Relaxed surfaces of RbCs2SbHf3Ge3O16 (Cmc21)

Miller indices refer to the conventional cell with roughly a = 11.4 Å, b = 11.6 Å, c = 16.4 Å. A slab's termination, or an adsorbate's site, needn't be the most stable one. Unless it was free, the lattice is the bulk crystal's, which may come from another functional.

A (001) slab (4 Cs, 6 Ge, 6 Hf, 32 O, 2 Rb and 2 Sb atoms), relaxed in r2SCAN with the first 24 atoms held:
52
Lattice="8.1639 0 0 -0.1608 8.1623 0 0 0 30.8997" pbc="T T F"
O 1.105 0.958 12.556
O 7.067 7.039 12.556
Cs 0.005 4.043 13.477
Ge -0.137 8.139 13.52
Cs 3.961 8.077 13.477
O 7.104 1.039 14.372
O 0.907 7.115 14.516
O 4.913 1.022 16.449
Hf 6.906 1.233 16.383
O 7.078 3.23 16.449
O 0.919 5.171 16.52
Sb 0.887 7.135 16.484
O 2.851 7.142 16.52
O 0.91 0.97 16.586
O 7.051 7.233 16.586
Ge 3.957 0.065 17.552
Ge 8.016 4.205 17.552
Rb 3.787 4.291 17.593
O 7.14 1.004 18.471
O 0.953 3.276 18.548
O 4.746 7.145 18.548
O 0.744 7.275 18.488
O 3.076 1.142 18.596
O 6.922 5.064 18.596
O 5.159 1.03 8.334
Sb 7.145 0.999 8.267
O 7.075 2.984 8.334
O 1.002 4.919 8.254
O 3.105 7.064 8.254
O 1.038 0.845 8.367
Hf 1.135 6.892 8.433
O 7.179 7.108 8.367
Rb 4.195 3.892 9.005
Ge 0.001 3.958 9.31
Ge 4.046 8.083 9.31
O 7.316 0.831 10.248
O 3.247 0.973 10.329
O 7.094 4.897 10.329
O 0.921 7.102 10.347
O 1.087 3.092 10.365
O 4.933 7.015 10.365
Hf 1.274 1.124 10.585
Hf 6.904 6.866 10.585
Hf 1.052 1.271 18.794
Hf 6.753 7.086 18.794
O 0.937 1.117 20.755
O 6.905 7.203 20.755
Cs 3.976 0.097 21.602
Cs 7.985 4.185 21.602
Ge 8.078 0.084 21.824
O 6.988 1.153 22.634
O 0.84 7.181 22.645

A (110) slab (8 Cs, 12 Ge, 12 Hf, 64 O, 4 Rb and 4 Sb atoms), relaxed in r2SCAN with the first 62 atoms held:
104
Lattice="8.1639 0 0 0 16.3866 0 0 0 34.8843" pbc="T T F"
O 7.373 15.368 12.432
O 1.065 0.883 12.474
Ge 4.368 8.141 13.296
Ge 0.184 12.302 13.338
Cs 4.283 12.26 13.276
Ge 0.137 4.109 13.384
Cs 4.203 4.066 13.446
Ge 4.118 16.334 13.426
O 7.42 9.076 14.248
O 1.113 7.175 14.29
O 1.265 11.338 14.319
O 1.071 15.368 14.331
O 7.301 0.867 14.365
O 7.257 5.105 14.408
O 5.313 7.109 14.382
Sb 7.277 7.073 14.388
O 3.417 9.137 14.378
Hf 1.418 9.338 14.445
O 7.265 13.155 14.4
O 5.074 15.231 14.383
O 3.237 0.991 14.503
O 1.096 3.145 14.484
Hf 1.219 1.145 14.639
Hf 7.067 15.166 14.594
O 7.245 7.109 16.352
O 1.242 9.185 16.459
O 1.114 0.944 16.637
O 7.238 15.231 16.591
Rb 4.376 8.182 17.232
Ge 0.148 8.141 17.318
Cs 0.166 12.26 17.404
Cs 8.159 4.066 17.48
Ge 0.013 16.334 17.566
Rb 3.948 16.375 17.652
O 7.211 9.137 18.247
O 1.086 7.037 18.293
O 7.082 0.991 18.425
O 1.08 15.302 18.532
Hf 7.105 9.338 20.245
Hf 1.258 6.972 20.29
Hf 6.907 1.145 20.44
O 5.088 9.185 20.381
O 7.228 11.338 20.4
O 4.907 0.944 20.506
O 1.06 4.961 20.484
O 3.251 7.037 20.501
O 1.024 9.06 20.519
O 1.068 13.299 20.476
Sb 1.048 15.266 20.496
O 3.012 15.302 20.503
O 0.905 0.883 20.636
O 7.059 3.145 20.566
O 7.254 7.175 20.553
O 7.212 15.368 20.594
Cs 4.122 12.26 21.438
Ge 8.14 4.109 21.546
Ge 4.207 8.141 21.458
Ge 0.024 12.302 21.5
Cs 4.042 4.066 21.608
Ge 3.957 16.334 21.588
O 7.259 9.076 22.41
O 0.952 7.175 22.453
Cs 8.114 3.559 9.356
O 6.278 6.085 9.559
Rb 4.243 8.002 9.592
O 7.264 1.168 10.227
O 0.984 6.842 10.225
O 7.129 8.826 10.181
Ge 7.406 7.091 10.257
Hf 7.026 1.16 12.051
Hf 7.277 9.441 12.089
Hf 1.5 6.947 12.173
O 3.479 7.076 12.237
O 7.367 11.383 12.232
O 7.405 7.146 12.282
O 5.267 9.221 12.288
O 1.218 13.333 12.303
O 3.121 15.266 12.349
O 5.036 0.956 12.373
O 7.251 3.199 12.363
O 1.301 4.998 12.44
O 1.171 9.045 12.364
Sb 1.186 15.294 12.44
Sb 7.139 7.1 22.444
O 7.024 13.191 22.444
O 7.154 0.852 22.52
O 5.204 7.073 22.535
O 3.289 9.149 22.511
O 1.074 11.392 22.521
O 3.058 1.028 22.596
O 7.107 5.139 22.581
O 0.919 15.339 22.602
O 4.846 15.269 22.647
O 0.957 3.19 22.653
Hf 6.825 15.14 22.711
Hf 1.048 1.247 22.795
Hf 1.299 9.353 22.834
Ge 0.918 15.284 24.627
O 1.195 0.632 24.703
O 1.06 9.362 24.657
O 7.341 15.035 24.659
O 2.047 14.278 25.325
Rb 4.082 16.195 25.293
Cs 0.211 11.752 25.528

A (111) slab (8 Cs, 12 Ge, 12 Hf, 64 O, 4 Rb and 4 Sb atoms), relaxed in r2SCAN with the first 39 atoms held:
104
Lattice="8.1639 0 0 0.1608 18.307 0 0 0 30.2171" pbc="T T F"
Ge 8.177 1.718 12.441
Rb 3.948 1.716 12.536
O 1.113 9.647 12.731
O 1.08 0.363 12.846
O 5.313 9.547 12.784
Sb 7.277 9.512 12.774
O 7.389 14.289 12.751
O 7.42 11.368 13.541
O 7.082 2.269 13.676
O 3.417 11.364 13.685
O 1.228 16.01 13.693
Hf 1.418 11.515 13.834
Cs 4.283 14.651 14.091
Cs 8.159 5.442 14.201
Ge 0.184 14.661 14.165
O 7.245 8.669 14.548
O 1.265 13.361 14.613
Sb 1.209 17.762 14.587
O 3.173 17.791 14.61
O 7.373 17.81 14.721
O 4.907 1.298 15.517
Hf 6.907 1.508 15.547
O 7.265 14.951 15.496
O 0.905 1.186 15.607
O 1.242 10.479 15.569
Rb 4.376 9.237 15.814
Ge 0.148 9.162 15.873
Ge 4.118 18.231 16.042
O 1.086 7.739 16.253
O 5.074 16.817 16.407
O 1.071 16.963 16.421
O 7.059 3.242 16.552
Hf 7.067 16.664 16.566
O 7.211 9.639 17.148
O 7.14 0.328 17.292
O 1.06 4.904 17.288
O 3.076 0.378 17.471
Hf 1.059 0.455 17.661
Cs 0.166 12.81 17.786
O 5.029 4.492 7.55
O 0.186 4.555 8.201
Hf 6.638 5.29 8.481
O 4.969 1.825 8.939
Ge 4.587 3.506 8.958
Rb 5.359 15.134 9.004
O 6.906 17.52 8.972
O 0.321 2.008 9.181
O 6.812 7.11 9.248
O 1.504 11.538 9.186
Hf 6.782 1.016 9.407
O 3.019 3.831 9.622
Hf 1.059 3.719 9.842
O 2.588 14.287 9.88
O 5.879 4.275 10.002
O 1.172 8.313 10.02
Ge 1.43 13.084 10.008
O 7.841 13.49 10.039
Ge 8.089 7.178 10.477
Hf 1.383 10.195 10.637
O 0.55 5.575 10.742
Cs 0.86 16.531 10.651
Cs 4.09 7.267 10.756
O 3.339 10.196 11.034
O 7.447 10.495 11.039
O 6.965 1.001 11.367
O 5.226 12.323 11.722
Hf 7.201 12.573 11.71
O 1.007 2.977 11.781
O 1.255 12.232 11.761
O 7.275 7.707 11.966
Ge 4.33 10.921 12.253
Ge 8.131 3.665 17.861
Cs 4.109 3.657 18.028
Hf 1.245 6.756 18.005
O 3.234 6.859 18.248
O 0.927 2.316 18.422
O 7.169 15.886 18.407
O 7.321 6.93 18.456
Hf 7.07 8.925 19.031
O 5.084 8.803 19.148
O 7.1 4.177 19.172
O 1.084 8.712 19.152
O 1.131 17.604 19.319
Ge 4.212 7.345 19.618
Rb 4.415 16.92 19.56
Ge 7.947 16.589 19.838
O 5.187 5.968 20.027
O 1.042 6.147 20.06
O 7.296 10.721 20.098
Sb 7.148 5.847 20.283
O 0.591 14.983 20.346
O 1.692 12.221 20.413
O 7.335 7.837 20.898
O 6.872 17.29 20.925
O 3.254 7.844 21.002
Hf 1.266 8.012 20.951
Ge 0.41 11.161 21.177
Cs 7.669 2.069 21.412
Sb 1.322 13.774 21.576
Cs 4.391 10.631 21.663
O 7.27 4.96 21.887
O 1.176 9.824 21.944
O 8.107 12.552 22.254
O 2.778 14.255 22.54
